Relaxed structures from a DFT study of the gas-phase protolysis Si(CH3)3(N(CH3)2) + CH3OH → Si(CH3)2(N(CH3)2)(OCH3) + CH4

They can include metastable forms and fragments. Learned potentials proposed many of the starting structures.

A free molecule (5 C, 15 H, 1 N, 1 O and 1 Si atoms, singlet), relaxed in ωB97X-D3(BJ):
23
pbc="F F F"
C -2.47 -0.174 0.749
H -1.958 0.406 1.538
H -2.548 -1.223 1.087
H -3.49 0.224 0.627
O -1.794 -0.077 -0.488
Si -0.169 -0.382 -0.604
C 0.205 -2.161 -0.183
H -0.409 -2.817 -0.821
H -0.026 -2.4 0.867
H 1.262 -2.414 -0.366
C 0.217 -0.016 -2.388
H 0.024 1.042 -2.624
H -0.403 -0.629 -3.061
H 1.277 -0.224 -2.608
N 0.664 0.644 0.497
C 0.47 2.078 0.413
H -0.392 2.311 -0.231
H 0.266 2.513 1.41
H 1.357 2.597 -0.002
C 1.754 0.255 1.364
H 1.593 0.622 2.396
H 2.726 0.661 1.02
H 1.846 -0.838 1.412
